Relaxed surfaces of AuVO3 (Pnna)

Miller indices refer to the conventional cell with roughly a = 6.1 Å, b = 5.6 Å, c = 11.9 Å. A slab's termination, or an adsorbate's site, needn't be the most stable one. Unless it was free, the lattice is the bulk crystal's, which may come from another functional.

A (101) slab (16 Au, 48 O and 16 V atoms), relaxed in r2SCAN+U with the first 28 atoms held:
80
Lattice="10.9413 0 0 0 13.4253 0 0 0 25.6335" pbc="T T F"
V 4.103 2.374 9.702
V 9.574 2.374 9.702
V 4.103 9.087 9.702
V 9.574 9.087 9.702
O 3.682 3.963 9.974
O 9.153 3.963 9.974
O 4.523 10.676 9.974
O 9.994 10.676 9.974
O 4.523 1.699 11.167
O 9.994 1.699 11.167
O 3.682 8.412 11.167
O 9.153 8.412 11.167
Au 0 0 11.567
Au 5.471 0 11.567
Au 2.735 6.713 11.567
Au 8.206 6.713 11.567
O 1.788 5.013 11.967
O 7.259 5.013 11.967
O 0.947 11.726 11.967
O 6.418 11.726 11.967
O 0.947 2.749 13.159
O 6.418 2.749 13.159
O 1.788 9.462 13.159
O 7.259 9.462 13.159
V 1.368 4.339 13.431
V 6.838 4.339 13.431
V 1.368 11.051 13.431
V 6.838 11.051 13.431
O 1.495 2.378 6.361
O 6.966 2.377 6.362
O 0.902 8.748 6.55
O 6.374 8.747 6.549
Au 1.528 4.367 6.722
Au 7 4.366 6.722
O 1.675 6.333 7.48
O 7.145 6.332 7.48
O 0.791 13.408 7.61
O 6.262 13.407 7.609
V 1.327 1.549 7.825
V 6.798 1.547 7.825
V 1.351 8.035 7.876
V 6.822 8.034 7.876
O 2.776 8.904 8.544
O 8.247 8.903 8.544
O 0.11 2.414 8.733
O 5.581 2.412 8.735
O 2.829 1.528 8.801
O 8.3 1.526 8.802
Au 5.401 12.078 8.84
Au 10.87 12.079 8.84
Au 2.73 5.366 8.948
Au 8.2 5.365 8.948
O 0.027 8.18 9.06
O 5.497 8.181 9.059
O 2.762 11.957 14.074
O 8.234 11.959 14.071
Au 5.464 1.348 14.186
Au 10.936 1.348 14.186
O 0.096 5.184 14.336
O 5.567 5.186 14.334
Au 2.663 8.059 14.293
Au 8.132 8.058 14.293
O 2.849 4.297 14.396
O 8.319 4.296 14.396
O 0.041 11.235 14.589
O 5.512 11.236 14.59
V 4.062 5.163 15.308
V 9.532 5.162 15.308
V 4.087 12.103 15.257
V 9.557 12.103 15.256
O 3.523 6.728 15.522
O 8.992 6.727 15.522
O 4.409 0.38 15.653
O 9.881 0.379 15.653
Au 4.264 2.345 16.413
Au 9.732 2.345 16.412
O 3.638 11.39 16.585
O 9.106 11.389 16.582
O 4.228 4.334 16.772
O 9.697 4.333 16.773

A (101) slab (16 Au, 48 O and 16 V atoms), relaxed in r2SCAN+U with the first 26 atoms held:
80
Lattice="10.9413 0 0 0 13.4253 0 0 0 25.6335" pbc="T T F"
O 1.495 2.378 6.361
O 6.966 2.377 6.362
O 0.902 8.748 6.549
O 6.374 8.747 6.549
Au 1.528 4.367 6.722
Au 7 4.366 6.722
O 1.675 6.333 7.479
O 7.145 6.332 7.479
O 0.791 13.408 7.61
O 6.262 13.407 7.609
V 1.327 1.549 7.825
V 6.798 1.547 7.825
V 1.351 8.035 7.876
V 6.822 8.034 7.876
O 2.776 8.904 8.544
O 8.247 8.903 8.544
O 0.11 2.414 8.733
O 5.581 2.412 8.734
O 2.829 1.528 8.801
O 8.3 1.526 8.802
Au 5.401 12.078 8.839
Au 10.87 12.079 8.839
Au 2.73 5.366 8.948
Au 8.2 5.365 8.947
O 0.027 8.18 9.06
O 5.497 8.181 9.059
V 4.077 2.397 9.704
V 9.547 2.397 9.704
V 4.108 9.082 9.681
V 9.579 9.082 9.681
O 4.503 10.688 9.909
O 9.973 10.688 9.908
O 3.646 3.972 10.097
O 9.116 3.971 10.097
O 4.325 1.533 11.1
O 9.797 1.533 11.1
O 3.699 8.478 11.185
O 9.169 8.479 11.186
Au 2.569 6.895 11.539
Au 8.039 6.895 11.54
Au 5.404 13.339 11.564
Au 10.876 13.339 11.563
O 1.407 5.347 11.951
O 6.877 5.347 11.952
O 1.014 11.76 12.11
O 6.484 11.76 12.11
O 0.891 2.806 12.621
O 6.359 2.807 12.62
V 1.17 4.337 13.248
V 6.639 4.338 13.249
O 1.919 9.565 13.364
O 7.39 9.566 13.366
V 1.545 11.174 13.583
V 7.016 11.175 13.584
Au 0.148 1.511 13.956
Au 5.615 1.512 13.956
O 2.983 12.078 14.119
O 8.454 12.079 14.119
O 2.617 4.256 14.257
O 8.087 4.254 14.256
O 5.345 4.967 14.287
O 10.815 4.966 14.286
Au 2.684 8.068 14.394
Au 8.154 8.068 14.394
O 0.266 11.321 14.79
O 5.737 11.323 14.791
V 3.852 5.036 15.245
V 9.323 5.034 15.244
V 4.292 12.236 15.319
V 9.764 12.235 15.319
O 4.754 0.501 15.538
O 10.227 0.5 15.538
O 3.419 6.618 15.516
O 8.889 6.616 15.514
Au 4.314 2.338 16.295
Au 9.786 2.337 16.294
O 3.976 4.248 16.734
O 9.447 4.247 16.733
O 3.787 11.675 16.698
O 9.258 11.674 16.698

A (101) slab with NH3 added as an adsorbate (16 Au, 3 H, 1 N, 48 O and 16 V atoms), relaxed in r2SCAN+U with the first 26 atoms held:
84
Lattice="10.9413 0 0 0 13.4253 0 0 0 25.6335" pbc="T T F"
O 1.495 2.378 6.361
O 6.966 2.377 6.362
O 0.902 8.748 6.549
O 6.374 8.747 6.549
Au 1.528 4.367 6.722
Au 7 4.366 6.722
O 1.675 6.333 7.479
O 7.145 6.332 7.479
O 0.791 13.408 7.61
O 6.262 13.407 7.609
V 1.327 1.549 7.825
V 6.798 1.547 7.825
V 1.351 8.035 7.876
V 6.822 8.034 7.876
O 2.776 8.904 8.544
O 8.247 8.903 8.544
O 0.11 2.414 8.733
O 5.581 2.412 8.734
O 2.829 1.528 8.801
O 8.3 1.526 8.802
Au 5.401 12.078 8.839
Au 10.87 12.079 8.839
Au 2.73 5.366 8.948
Au 8.2 5.365 8.947
O 0.027 8.18 9.06
O 5.497 8.181 9.059
V 4.077 2.401 9.704
V 9.545 2.406 9.702
V 4.111 9.08 9.683
V 9.579 9.079 9.679
O 4.505 10.687 9.917
O 9.968 10.686 9.913
O 3.653 3.979 10.093
O 9.127 3.985 10.09
O 4.356 1.551 11.104
O 9.8 1.574 11.117
O 3.731 8.446 11.18
O 9.164 8.449 11.171
Au 5.449 13.353 11.531
Au 10.905 13.376 11.488
Au 2.558 6.9 11.591
Au 8.029 6.877 11.565
O 1.067 11.784 11.931
O 1.288 5.431 11.996
O 6.839 5.379 12.064
O 6.548 11.776 12.055
O 1.1 2.789 12.526
O 6.539 2.778 12.67
V 0.893 4.335 13.174
O 1.878 9.552 13.154
V 6.393 4.344 13.279
O 7.515 9.631 13.353
V 1.57 11.157 13.399
V 7.078 11.225 13.542
O 10.188 4.685 13.79
Au 0.345 1.491 13.865
Au 5.683 1.477 13.934
O 4.761 4.743 13.87
O 3.048 12.009 13.959
O 8.482 12.175 14.091
Au 2.631 8.097 14.333
Au 8.314 8.131 14.352
O 1.968 4.513 14.547
O 0.291 11.306 14.626
O 7.484 4.519 14.654
O 5.777 11.338 14.736
V 3.559 5.039 15.144
V 9.108 5.038 15.142
V 4.288 12.2 15.207
V 9.854 12.259 15.227
O 4.687 0.475 15.448
O 9.095 6.678 15.444
O 10.398 0.497 15.451
O 3.471 6.66 15.477
Au 4.188 2.32 16.145
Au 9.886 2.338 16.147
N 1.836 9.159 16.524
H 0.873 9.475 16.501
O 3.855 4.223 16.595
O 9.523 4.242 16.571
O 3.735 11.604 16.566
O 9.407 11.676 16.623
H 2.415 9.944 16.808
H 1.917 8.437 17.229
